Relaxed crystal structures

PbDyCuSe3 (Pnma), relaxed in r2SCAN:
{"group": "Pnma", "cell": {"a": 10.606, "b": 4.05, "c": 13.555}, "sites": [["Pb", "4c", 0.2219, 0.25, 0.0041], ["Dy", "4c", 0.4795, 0.25, 0.2427], ["Cu", "4c", 0.2643, 0.25, 0.7215], ["Se", "4c", 0.0893, 0.25, 0.6066], ["Se", "4c", 0.2334, 0.25, 0.3292], ["Se", "4c", 0.453, 0.25, 0.6156]]}

CsDyZnSe3 (Cmcm), relaxed in r2SCAN:
{"group": "Cmcm", "cell": {"a": 4.148, "b": 16.076, "c": 10.948}, "sites": [["Cs", "4c", 0, 0.258, 0.25], ["Dy", "4a", 0, 0, 0], ["Zn", "4c", 0, 0.539, 0.25], ["Se", "4c", 0, 0.9461, 0.25], ["Se", "8f", 0, 0.3837, 0.5596]]}

BaDyAgSe3 (Cmcm), relaxed in r2SCAN:
{"group": "Cmcm", "cell": {"a": 4.266, "b": 14.225, "c": 10.723}, "sites": [["Ba", "4c", 0, 0.2498, 0.25], ["Dy", "4a", 0, 0, 0], ["Ag", "4c", 0, 0.531, 0.25], ["Se", "4c", 0, 0.9215, 0.25], ["Se", "8f", 0, 0.3646, 0.5498]]}

CsDyMgSe3 (Cmcm), relaxed in r2SCAN:
{"group": "Cmcm", "cell": {"a": 4.25, "b": 16.081, "c": 11.162}, "sites": [["Cs", "4c", 0, 0.2601, 0.25], ["Dy", "4a", 0, 0, 0], ["Mg", "4c", 0, 0.5389, 0.25], ["Se", "4c", 0, 0.9469, 0.25], ["Se", "8f", 0, 0.384, 0.5531]]}

RbCaDySe3 (P21/m), relaxed in r2SCAN:
{"group": "P2_1/m", "cell": {"a": 7.368, "b": 4.22, "c": 11.317, "beta": 90.21}, "sites": [["Rb", "2e", 0.2531, 0.25, 0.0026], ["Dy", "2e", 0.9122, 0.25, 0.3407], ["Ca", "2e", 0.4187, 0.75, 0.3439], ["Se", "2e", 0.5916, 0.25, 0.2126], ["Se", "2e", 0.0751, 0.75, 0.2144], ["Se", "2e", 0.2368, 0.25, 0.5016]]}

CsCaDySe3 (P21/c), relaxed in r2SCAN:
{"group": "P2_1/a", "cell": {"a": 7.347, "b": 8.5, "c": 11.747, "beta": 89.83}, "sites": [["Cs", "4e", 0.2603, 0.6258, -0.0014], ["Dy", "4e", 0.9205, 0.6223, 0.3486], ["Ca", "4e", 0.9147, 0.1262, 0.3476], ["Se", "4e", 0.5912, 0.6335, 0.2278], ["Se", "4e", 0.5749, 0.1155, 0.2206], ["Se", "4e", 0.2424, 0.6244, 0.4985]]}

CsSrDySe3 (P21/c), relaxed in r2SCAN:
{"group": "P2_1/a", "cell": {"a": 7.504, "b": 8.762, "c": 11.829, "beta": 89.73}, "sites": [["Cs", "4e", 0.2696, 0.6272, -0.001], ["Dy", "4e", 0.9239, 0.6224, 0.3461], ["Sr", "4e", 0.918, 0.1245, 0.3446], ["Se", "4e", 0.6004, 0.6431, 0.2273], ["Se", "4e", 0.5677, 0.1051, 0.2129], ["Se", "4e", 0.2341, 0.622, 0.4978]]}

NaDyMgSe3 (P21/c), relaxed in r2SCAN:
{"group": "P2_1/a", "cell": {"a": 6.99, "b": 8.077, "c": 10.213, "beta": 90.17}, "sites": [["Na", "4e", 0.2444, 0.6249, -0.0009], ["Dy", "4e", 0.9196, 0.6201, 0.33], ["Mg", "4e", 0.9156, 0.1291, 0.3197], ["Se", "4e", 0.5791, 0.6205, 0.1856], ["Se", "4e", 0.5891, 0.1309, 0.1873], ["Se", "4e", 0.2538, 0.6268, 0.5016]]}

CsDyCdSe3 (Cmcm), relaxed in r2SCAN:
{"group": "Cmcm", "cell": {"a": 4.269, "b": 16.135, "c": 11.142}, "sites": [["Cs", "4c", 0, 0.2571, 0.25], ["Dy", "4a", 0, 0, 0], ["Cd", "4c", 0, 0.5415, 0.25], ["Se", "4c", 0, 0.9415, 0.25], ["Se", "8f", 0, 0.382, 0.545]]}
